Relaxed structures from a DFT study of interstitial Ni at the threading mixed (a+c) dislocation in GaN (P63mc)

They can include metastable forms and reference structures, such as a clean host or a free molecule. Learned potentials proposed many of the starting structures, and made any amorphous part.

The defect in the dipole's cell (Ga336N336Ni, charge -2), relaxed in r2SCAN:
673
Lattice="19.2073 -19.3712 2.4399 18.9034 19.3712 -3.2153 0 0 10.3674" pbc="T T T"
N 21.735 9.214 -1.762
N 17.029 11.965 -1.786
N 23.369 11.995 -1.773
N 20.22 11.975 -1.715
N 15.739 14.817 -1.687
N 18.85 14.756 -1.595
N 21.984 14.761 -1.601
Ga 28.053 7.451 -1.523
Ga 13.748 10.081 -1.473
Ga 26.467 10.164 -1.371
N 20.667 17.541 -1.389
N 17.502 17.574 -1.379
Ga 15.327 7.26 -1.342
Ga 26.62 4.724 -1.164
Ga 24.923 7.428 -1.213
Ga 16.933 10.1 -1.218
Ga 23.32 10.159 -1.167
Ga 15.412 12.939 -1.216
Ga 24.963 12.918 -1.169
Ga 18.565 7.341 -1.121
Ga 21.768 7.39 -1.083
Ga 20.142 10.128 -1.117
Ga 18.626 12.893 -1.067
Ga 21.81 12.907 -1.056
Ga 23.501 4.66 -0.967
Ga 28.577 2.09 -0.867
Ga 20.332 4.613 -0.925
Ga 17.291 15.688 -0.909
Ga 20.431 15.673 -0.888
Ga 25.413 1.948 -0.763
Ga 22.272 1.875 -0.678
Ga 19.112 18.454 -0.669
Ga 35.334 0.959 -0.612
Ga 32.19 1.237 -0.64
Ga 19.121 1.826 -0.647
N 32.575 4.781 -0.384
N 7.088 4.647 -0.267
Ga 12.845 0.542 -0.127
Ga 34.167 3.765 -0.122
N 10.364 4.577 -0.093
Ga 9.885 0.846 0.042
N 8.87 7.399 -0.048
Ga 3.578 0.924 0.074
Ga 6.74 0.919 0.057
N 10.541 10.195 0.133
N 29.562 4.805 0.239
Ga 16.777 -3.798 0.3
Ga 5.452 3.703 0.277
Ga 8.661 3.672 0.347
N 12.134 7.307 0.259
N 13.745 4.39 0.44
N 27.991 7.476 0.417
Ga 7.219 6.48 0.463
N 13.784 10.097 0.501
N 32.128 -4.733 0.595
Ga 11.934 3.579 0.577
N 15.355 7.246 0.629
N 26.422 10.188 0.573
N 12.207 -4.771 0.725
Ga 31.191 4.064 0.695
Ga 10.435 6.42 0.665
N 24.899 7.426 0.733
N 16.953 10.098 0.748
Ga 15.4 -6.589 0.824
N 26.59 4.704 0.778
N 18.58 7.321 0.842
N 20.141 10.13 0.84
N 23.298 10.17 0.783
N 15.44 12.937 0.762
N 24.919 12.95 0.779
N 10.655 -7.436 0.883
N 17.125 4.492 0.93
Ga 29.617 6.603 0.867
N 21.767 7.379 0.87
Ga 12.102 9.202 0.917
N 18.624 12.91 0.894
N 21.785 12.93 0.898
Ga 31.482 -6.467 0.966
N 20.352 4.582 1.035
N 23.506 4.639 0.983
N 33.534 -1.683 1.054
N 28.626 2.025 1.084
Ga 13.685 6.285 1.055
Ga 28.032 9.274 1.054
N 17.262 15.723 1.053
N 20.395 15.71 1.068
N 7.571 -7.385 1.242
Ga 13.848 -4.056 1.183
N 25.439 1.915 1.193
Ga 13.782 11.968 1.219
Ga 12.287 -6.583 1.332
N 9.241 -4.665 1.274
N 30.275 -0.506 1.326
N 35.37 1.027 1.348
N 32.235 1.318 1.298
N 15.991 1.644 1.341
N 19.143 1.783 1.311
N 22.295 1.846 1.278
Ga 26.511 6.539 1.293
Ga 15.318 9.135 1.251
Ga 24.895 9.251 1.342
N 19.081 18.498 1.285
Ga 28.197 3.847 1.361
Ga 16.97 6.383 1.425
Ga 18.538 9.188 1.441
Ga 16.986 11.962 1.425
Ga 10.706 -9.241 1.494
N 6.192 -4.606 1.513
Ni 30.679 -3.938 1.477
Ga 33.386 -3.593 1.465
N 24.168 -0.903 1.538
N 27.248 -0.757 1.465
Ga 23.377 6.488 1.507
Ga 21.737 9.225 1.471
Ga 20.195 11.971 1.512
Ga 23.367 11.992 1.462
N 28.985 -3.36 1.598
N 11.202 -1.983 1.565
N 21.033 -0.956 1.612
Ga 15.572 3.521 1.572
Ga 25.122 3.758 1.638
Ga 20.2 6.448 1.552
Ga 18.792 14.738 1.641
Ga 21.953 14.747 1.634
Ga 15.614 14.768 1.571
N 8.071 -1.846 1.697
N 14.747 -1.366 1.693
N 17.872 -1.052 1.698
Ga 18.799 3.652 1.731
Ga 21.987 3.704 1.74
Ga 9.181 -6.503 1.784
N 26.089 -3.656 1.84
N 4.921 -1.827 1.785
Ga 35.163 -0.861 1.79
N 12.824 0.573 1.803
N 34.146 3.855 1.813
Ga 17.467 17.532 1.843
Ga 20.633 17.517 1.839
Ga 10.842 -3.821 1.853
N 22.953 -3.704 1.871
Ga 32.088 -0.661 1.854
Ga 27.099 1.09 1.898
Ga 30.34 1.425 1.946
N 19.831 -3.746 1.982
N 3.61 0.949 2.03
N 6.767 0.946 2.011
N 9.899 0.887 1.993
Ga 20.779 0.916 2.038
Ga 23.934 0.964 1.975
N 23.077 -14.722 2.133
N 24.8 -6.464 2.107
Ga 7.789 -3.704 2.148
Ga 28.919 -1.581 2.132
Ga 17.648 0.836 2.084
Ga 33.84 1.992 2.121
N 19.905 -14.724 2.199
N 23.268 -9.23 2.239
N 21.608 -6.491 2.15
N 28.068 -6.402 2.246
N 16.751 -3.881 2.235
Ga 25.814 -1.775 2.242
Ga 14.646 0.582 2.242
N 5.479 3.726 2.235
N 21.633 -11.983 2.267
N 24.834 -11.965 2.252
N 20.092 -9.253 2.343
N 26.494 -9.197 2.304
Ga 4.67 -3.687 2.282
Ga 22.669 -1.834 2.313
N 8.691 3.706 2.309
N 16.785 -14.665 2.386
N 18.478 -11.975 2.428
N 18.466 -6.541 2.351
Ga 19.523 -1.881 2.403
Ga 12.872 -1.392 2.403
Ga 9.712 -0.997 2.394
N 7.241 6.496 2.424
Ga 16.374 -2.035 2.517
Ga 3.37 -0.917 2.519
Ga 6.536 -0.923 2.47
N 11.96 3.602 2.532
N 31.075 3.783 2.511
Ga 19.615 -18.453 2.552
N 16.941 -9.26 2.61
Ga 21.448 -4.624 2.641
Ga 24.589 -4.582 2.573
Ga 27.813 -4.474 2.579
N 10.469 6.437 2.632
Ga 21.482 -15.683 2.737
N 15.343 -11.939 2.748
Ga 11.562 1.708 2.723
Ga 8.39 1.827 2.74
Ga 5.222 1.858 2.73
Ga 18.34 -15.685 2.846
Ga 23.235 -7.369 2.802
Ga 26.456 -7.306 2.842
N 15.341 -6.562 2.762
Ga 18.367 -4.687 2.833
Ga 2.054 1.85 2.755
N 29.553 6.549 2.804
Ga 20.067 -12.923 2.941
Ga 23.231 -12.902 2.854
Ga 21.701 -10.153 2.924
Ga 24.884 -10.113 2.898
Ga 20.085 -7.414 2.925
N 31.467 -6.487 2.912
Ga 32.682 4.682 2.86
N 12.13 9.201 2.891
Ga 28.097 -10.099 3.046
N 13.795 -9.241 3.005
N 13.726 -3.777 3.001
Ga 7.107 4.627 2.955
N 13.742 6.297 3.033
N 27.982 9.248 2.995
Ga 18.556 -10.17 3.109
Ga 10.364 4.544 3.12
Ga 16.942 -12.897 3.175
N 12.215 -11.893 3.19
Ga 16.969 -7.445 3.222
Ga 29.727 -7.27 3.191
N 26.455 6.498 3.236
Ga 8.859 7.401 3.169
N 15.339 9.155 3.22
N 13.77 12.044 3.185
N 12.223 -6.526 3.272
Ga 15.313 -4.725 3.32
N 28.1 3.756 3.3
N 24.867 9.237 3.288
Ga 10.504 10.228 3.349
Ga 15.42 -10.15 3.441
N 10.649 -9.205 3.436
N 33.389 -3.53 3.404
N 16.993 6.372 3.389
N 18.552 9.188 3.401
N 21.731 9.216 3.423
N 17.002 11.982 3.394
N 23.364 11.996 3.411
Ga 31.633 -4.484 3.519
N 15.537 3.521 3.52
Ga 29.705 4.746 3.484
N 20.191 6.427 3.508
N 23.344 6.458 3.456
Ga 12.087 7.312 3.467
N 20.206 11.981 3.47
N 15.541 14.826 3.53
Ga 13.838 -12.812 3.589
N 25.061 3.703 3.583
N 18.781 14.764 3.599
N 21.96 14.763 3.587
Ga 13.846 -7.449 3.666
N 9.12 -6.461 3.727
N 35.15 -0.812 3.746
N 18.764 3.621 3.69
N 21.939 3.664 3.693
Ga 13.773 4.426 3.671
Ga 28.052 7.45 3.661
Ga 13.706 10.154 3.716
N 10.745 -3.737 3.788
N 32.108 -0.613 3.792
Ga 15.314 7.285 3.841
Ga 26.466 10.164 3.813
N 20.653 17.539 3.796
N 17.473 17.568 3.802
Ga 12.276 -10.111 3.863
N 23.875 0.912 3.93
N 27.055 1.014 3.854
N 30.285 1.335 3.885
Ga 12.357 -4.728 3.972
N 17.601 0.793 4.033
N 20.726 0.867 3.991
Ga 26.622 4.719 4.02
Ga 24.923 7.427 3.971
Ga 16.922 10.112 3.967
Ga 23.318 10.16 4.017
Ga 15.385 12.937 3.994
Ga 24.959 12.917 4.015
Ga 10.721 -7.418 4.128
N 7.723 -3.654 4.093
N 28.925 -1.725 4.1
N 33.845 2.075 4.072
Ga 17.085 4.553 4.143
Ga 18.561 7.347 4.063
Ga 21.767 7.39 4.101
Ga 20.137 10.132 4.068
Ga 18.609 12.895 4.122
Ga 21.802 12.908 4.13
N 4.619 -3.646 4.232
N 25.774 -1.832 4.197
N 14.608 0.552 4.174
Ga 23.505 4.655 4.217
N 22.618 -1.886 4.266
Ga 33.51 -1.761 4.284
N 12.82 -1.322 4.338
Ga 28.59 2.079 4.32
Ga 20.332 4.614 4.259
Ga 17.188 15.69 4.272
Ga 20.395 15.673 4.297
N 19.47 -1.937 4.356
N 6.481 -0.877 4.426
N 9.654 -0.946 4.353
Ga 25.431 1.929 4.421
N 19.648 -18.417 4.508
Ga 7.595 -7.387 4.484
Ga 9.27 -4.691 4.519
N 24.572 -4.626 4.527
N 27.838 -4.559 4.544
N 16.37 -2.115 4.466
N 3.326 -0.875 4.473
Ga 32.198 1.225 4.535
Ga 19.124 1.827 4.536
Ga 22.279 1.872 4.506
Ga 19.093 18.447 4.515
N 21.397 -4.669 4.59
Ga 30.304 -0.549 4.574
Ga 35.345 0.963 4.574
Ga 15.974 1.723 4.563
N 21.504 -15.658 4.69
Ga 27.307 -0.788 4.695
N 11.5 1.789 4.68
N 2.012 1.891 4.709
N 5.181 1.898 4.685
N 8.352 1.873 4.696
N 18.351 -15.646 4.795
N 23.239 -12.888 4.809
N 23.203 -7.391 4.758
N 26.437 -7.34 4.809
N 18.287 -4.746 4.776
Ga 6.182 -4.621 4.752
Ga 11.151 -2.071 4.8
Ga 21.027 -0.921 4.84
Ga 24.18 -0.881 4.771
N 32.575 4.78 4.798
N 20.061 -12.905 4.891
N 21.682 -10.154 4.875
N 24.884 -10.118 4.857
N 20.033 -7.436 4.873
Ga 8.039 -1.879 4.924
Ga 14.725 -1.281 4.931
Ga 17.861 -0.99 4.921
N 7.09 4.65 4.917
N 28.12 -10.101 5.014
Ga 4.889 -1.849 5.014
N 16.915 -12.87 5.117
N 18.518 -10.169 5.053
Ga 22.968 -3.674 5.1
Ga 26.158 -3.625 5.056
Ga 12.847 0.542 5.056
Ga 34.167 3.764 5.06
N 10.364 4.581 5.091
N 8.873 7.408 5.137
N 16.896 -7.476 5.164
N 29.735 -7.271 5.164
Ga 19.834 -3.708 5.215
Ga 29.372 -3.498 5.188
Ga 9.886 0.847 5.226
Ga 6.742 0.919 5.241
Ga 18.098 -17.511 5.262
Ga 24.793 -6.423 5.335
N 15.191 -4.817 5.256
Ga 3.581 0.925 5.259
N 10.547 10.223 5.321
Ga 19.957 -14.759 5.433
Ga 23.112 -14.746 5.362
N 15.364 -10.163 5.382
Ga 21.614 -6.461 5.382
N 29.562 4.805 5.421
N 12.133 7.318 5.441
N 13.775 -12.84 5.528
Ga 21.665 -11.99 5.499
Ga 24.845 -11.966 5.478
Ga 23.278 -9.211 5.468
Ga 26.481 -9.173 5.526
Ga 28.028 -6.364 5.463
N 31.426 -4.389 5.452
Ga 16.78 -3.798 5.483
Ga 5.454 3.704 5.46
Ga 8.662 3.674 5.531
Ga 16.858 -14.72 5.626
Ga 20.121 -9.242 5.58
N 13.769 -7.483 5.605
Ga 18.491 -6.512 5.591
N 13.743 4.397 5.622
Ga 7.221 6.485 5.646
N 27.991 7.477 5.6
Ga 18.53 -11.994 5.667
N 13.755 10.151 5.678
N 12.213 -10.136 5.802
Ga 11.934 3.582 5.76
Ga 10.436 6.425 5.848
N 15.345 7.266 5.81
N 26.421 10.188 5.756
Ga 16.99 -9.271 5.851
N 12.207 -4.772 5.909
Ga 31.193 4.066 5.88
N 24.897 7.427 5.916
N 16.944 10.114 5.931
Ga 15.41 -11.977 5.989
Ga 15.4 -6.589 6.008
N 26.589 4.707 5.961
N 18.576 7.327 6.025
N 20.136 10.135 6.023
N 23.295 10.172 5.966
N 15.422 12.96 5.956
N 24.916 12.95 5.963
N 10.654 -7.436 6.067
Ga 31.33 -6.242 6.062
N 17.122 4.499 6.112
Ga 29.617 6.603 6.05
N 21.764 7.382 6.053
Ga 12.099 9.213 6.103
N 18.61 12.915 6.08
N 21.779 12.932 6.082
Ga 13.853 -9.274 6.249
N 33.481 -1.691 6.245
N 20.351 4.585 6.218
N 23.505 4.641 6.166
Ga 13.684 6.292 6.238
Ga 28.032 9.274 6.238
N 17.199 15.732 6.221
N 20.372 15.71 6.249
N 28.624 2.029 6.269
Ga 12.283 -11.937 6.433
N 7.568 -7.385 6.426
Ga 13.848 -4.057 6.366
N 25.436 1.918 6.373
Ga 15.303 9.162 6.427
Ga 13.73 12.045 6.364
Ga 12.286 -6.584 6.516
N 9.238 -4.665 6.458
N 30.273 -0.509 6.503
N 35.358 1.016 6.535
N 32.226 1.337 6.476
N 15.99 1.646 6.524
N 19.142 1.785 6.493
N 22.294 1.848 6.461
Ga 28.196 3.851 6.544
Ga 26.51 6.541 6.476
Ga 24.894 9.253 6.525
N 19.066 18.495 6.468
Ga 33.075 -3.593 6.558
N 27.243 -0.754 6.626
Ga 16.964 6.393 6.605
Ga 18.531 9.195 6.624
Ga 16.968 11.977 6.62
Ga 23.363 11.994 6.645
Ga 10.705 -9.241 6.678
N 6.183 -4.605 6.699
N 11.201 -1.984 6.749
N 24.168 -0.9 6.722
Ga 20.197 6.451 6.735
Ga 23.375 6.49 6.69
Ga 21.733 9.228 6.654
Ga 20.187 11.976 6.697
Ga 15.512 14.806 6.722
N 21.032 -0.955 6.794
Ga 15.574 3.523 6.757
Ga 25.12 3.761 6.819
Ga 18.752 14.748 6.815
Ga 21.939 14.749 6.815
N 8.068 -1.847 6.881
N 14.748 -1.365 6.876
N 17.872 -1.05 6.882
Ga 18.797 3.655 6.914
Ga 21.985 3.706 6.922
Ga 9.179 -6.504 6.968
Ga 10.84 -3.822 7.037
N 26.072 -3.651 6.999
N 29.094 -3.387 7.007
N 4.914 -1.828 6.969
Ga 35.132 -0.877 6.975
Ga 32.081 -0.616 7.044
N 12.824 0.572 6.986
N 34.146 3.858 6.996
Ga 17.447 17.532 7.027
Ga 20.623 17.516 7.021
N 22.95 -3.703 7.052
Ga 27.092 1.089 7.072
Ga 30.327 1.43 7.129
N 18.06 -17.458 7.217
N 19.831 -3.746 7.164
N 3.606 0.946 7.214
N 6.765 0.944 7.195
N 9.898 0.885 7.177
Ga 20.778 0.917 7.22
Ga 23.932 0.966 7.157
N 23.078 -14.721 7.317
N 21.608 -6.491 7.334
N 24.8 -6.463 7.295
Ga 7.784 -3.705 7.332
Ga 28.901 -1.573 7.312
Ga 17.647 0.837 7.267
Ga 33.836 1.998 7.304
N 19.907 -14.723 7.383
N 24.834 -11.964 7.436
N 23.268 -9.229 7.423
N 28.056 -6.407 7.426
N 16.752 -3.88 7.419
Ga 25.815 -1.774 7.421
Ga 14.645 0.583 7.425
N 5.478 3.724 7.418
N 21.634 -11.982 7.45
N 20.092 -9.252 7.527
N 26.492 -9.194 7.488
N 18.466 -6.541 7.535
Ga 4.656 -3.687 7.466
Ga 22.668 -1.833 7.494
N 8.69 3.703 7.493
N 16.786 -14.665 7.569
N 18.478 -11.974 7.612
Ga 19.523 -1.88 7.586
Ga 12.872 -1.393 7.586
Ga 9.71 -0.998 7.578
N 7.24 6.495 7.607
Ga 19.62 -18.452 7.737
Ga 27.767 -4.482 7.733
Ga 16.374 -2.034 7.7
Ga 3.361 -0.92 7.703
Ga 6.532 -0.925 7.654
N 11.96 3.598 7.715
N 31.075 3.792 7.695
N 16.941 -9.26 7.793
Ga 21.446 -4.623 7.824
Ga 24.582 -4.579 7.757
N 10.468 6.43 7.814
Ga 21.484 -15.682 7.921
N 15.343 -11.939 7.931
N 15.341 -6.561 7.946
Ga 11.561 1.706 7.906
Ga 2.049 1.846 7.938
Ga 8.388 1.825 7.923
Ga 5.219 1.857 7.913
Ga 18.342 -15.683 8.03
Ga 23.232 -12.901 8.038
Ga 23.235 -7.369 7.988
Ga 26.456 -7.306 8.039
Ga 18.367 -4.686 8.016
Ga 32.682 4.686 8.045
N 29.553 6.552 7.987
Ga 20.068 -12.922 8.125
Ga 21.701 -10.153 8.108
Ga 24.885 -10.113 8.083
Ga 20.085 -7.414 8.109
N 31.415 -6.261 8.056
Ga 7.106 4.625 8.138
N 12.137 9.179 8.077
Ga 28.102 -10.086 8.229
N 13.795 -9.24 8.189
N 13.726 -3.777 8.183
N 13.746 6.285 8.217
N 27.983 9.25 8.178
Ga 18.556 -10.169 8.293
Ga 10.363 4.539 8.303
N 13.866 11.91 8.325
Ga 16.942 -12.897 8.359
N 12.215 -11.893 8.373
Ga 16.969 -7.445 8.406
Ga 29.74 -7.221 8.362
N 26.455 6.502 8.419
Ga 8.859 7.397 8.351
N 15.372 9.11 8.395
N 12.223 -6.525 8.456
Ga 15.313 -4.724 8.503
N 33.17 -3.537 8.538
N 28.098 3.766 8.481
N 24.869 9.238 8.471
Ga 10.507 10.216 8.524
Ga 15.42 -10.15 8.625
N 10.649 -9.204 8.619
N 17.004 6.358 8.57
N 23.344 6.46 8.639
N 18.562 9.179 8.584
N 15.539 3.516 8.705
Ga 29.705 4.75 8.669
N 20.194 6.424 8.691
Ga 12.087 7.296 8.65
Ga 13.838 -12.812 8.772
Ga 13.846 -7.449 8.849
N 25.055 3.714 8.764
N 9.119 -6.461 8.911
N 35.121 -0.824 8.928
N 18.766 3.618 8.873
N 21.938 3.665 8.876
Ga 13.772 4.418 8.854
Ga 12.276 -10.111 9.047
N 10.743 -3.737 8.972
N 32.079 -0.592 8.984
N 27.026 1.047 9.03
N 23.865 0.919 9.113
N 30.278 1.361 9.07
Ga 12.357 -4.727 9.155
Ga 31.463 -4.39 9.166
N 28.824 -1.573 9.247
N 17.599 0.792 9.217
N 20.722 0.867 9.173
Ga 10.721 -7.418 9.312
N 7.719 -3.655 9.277
N 33.84 2.078 9.255
Ga 17.09 4.545 9.327
N 4.611 -3.646 9.416
N 22.601 -1.886 9.447
N 25.744 -1.822 9.38
N 14.607 0.551 9.358
N 19.463 -1.938 9.54
Ga 33.463 -1.761 9.459
N 12.818 -1.323 9.521
N 9.652 -0.947 9.537
N 16.367 -2.116 9.65
N 6.478 -0.878 9.609
N 19.641 -18.423 9.693
Ga 7.594 -7.386 9.667
Ga 9.268 -4.691 9.702
N 24.533 -4.624 9.712
N 27.688 -4.564 9.681
N 3.319 -0.877 9.657
Ga 15.973 1.721 9.747
N 21.383 -4.671 9.773
Ga 30.275 -0.521 9.766
N 21.502 -15.661 9.874
N 23.204 -7.393 9.942
Ga 6.176 -4.62 9.934
Ga 29.228 -3.392 9.945
Ga 27.24 -0.731 9.89
N 11.499 1.788 9.863
N 2.008 1.89 9.892
N 5.179 1.897 9.868
N 8.351 1.872 9.88
N 18.349 -15.65 9.98
N 23.239 -12.889 9.993
N 24.886 -10.118 10.041
N 26.45 -7.338 10.003
N 18.281 -4.748 9.959
Ga 11.15 -2.071 9.983
Ga 21.017 -0.919 10.024
Ga 24.157 -0.875 9.952
N 20.061 -12.907 10.075
N 21.683 -10.155 10.059
N 20.032 -7.437 10.057
Ga 8.037 -1.879 10.107
Ga 14.722 -1.282 10.115
Ga 17.857 -0.99 10.105
N 18.518 -10.169 10.237
N 28.122 -10.106 10.196
Ga 4.885 -1.849 10.197
N 16.916 -12.87 10.301
N 16.896 -7.476 10.348
N 29.774 -7.277 10.343
Ga 22.946 -3.672 10.285
Ga 26.105 -3.62 10.252
Ga 18.09 -17.517 10.445
N 15.189 -4.817 10.439
Ga 19.826 -3.708 10.4
Ga 23.111 -14.747 10.546
Ga 24.796 -6.422 10.515
Ga 19.956 -14.761 10.617
N 15.365 -10.162 10.566
Ga 21.614 -6.462 10.565
Ga 28.053 -6.329 10.643
N 13.776 -12.837 10.711
Ga 21.665 -11.991 10.683
Ga 24.846 -11.966 10.661
Ga 23.279 -9.212 10.652
Ga 26.486 -9.171 10.709
Ga 16.859 -14.72 10.809
Ga 20.121 -9.242 10.764
N 13.77 -7.482 10.789
Ga 18.491 -6.512 10.775
Ga 18.53 -11.994 10.851
N 12.214 -10.135 10.986
Ga 16.991 -9.271 11.035
Ga 15.411 -11.976 11.173
Ga 13.853 -9.273 11.433
Ga 12.284 -11.935 11.616
N 18.052 -17.462 12.399
